Relaxed crystal structures

HgCd2Te3 (Cc), relaxed in r2SCAN+rVV10:
{"group": "Cc", "cell": {"a": 7.985, "b": 13.828, "c": 7.989, "beta": 109.52}, "sites": [["Hg", "4a", 0, 0.0832, 0], ["Cd", "4a", -0.0007, 0.4168, 0.0005], ["Cd", "4a", 0.0005, 0.25, 0.5005], ["Te", "4a", 0.3751, 0.2497, 0.6261], ["Te", "4a", 0.3744, 0.4164, 0.1247], ["Te", "4a", 0.3759, 0.0835, 0.126]]}

HgCd3Te4 (I-42m), relaxed in r2SCAN+rVV10:
{"group": "I-42m", "cell": {"a": 6.518, "c": 13.042}, "sites": [["Hg", "2a", 0, 0, 0], ["Cd", "2b", 0, 0, 0.5], ["Cd", "4d", 0, 0.5, 0.25], ["Te", "8i", 0.2494, 0.2494, 0.3747]]}

Mg3Cd2Te5 (R3m), relaxed in r2SCAN+rVV10:
{"group": "R3m", "cell": {"a": 4.579, "c": 56.012}, "sites": [["Cd", "3a", 0, 0, 0], ["Cd", "3a", 0, 0, 0.4009], ["Mg", "3a", 0, 0, 0.8007], ["Mg", "3a", 0, 0, 0.2002], ["Mg", "3a", 0, 0, 0.5995], ["Te", "3a", 0, 0, 0.0503], ["Te", "3a", 0, 0, 0.4514], ["Te", "3a", 0, 0, 0.8505], ["Te", "3a", 0, 0, 0.25], ["Te", "3a", 0, 0, 0.6492]]}
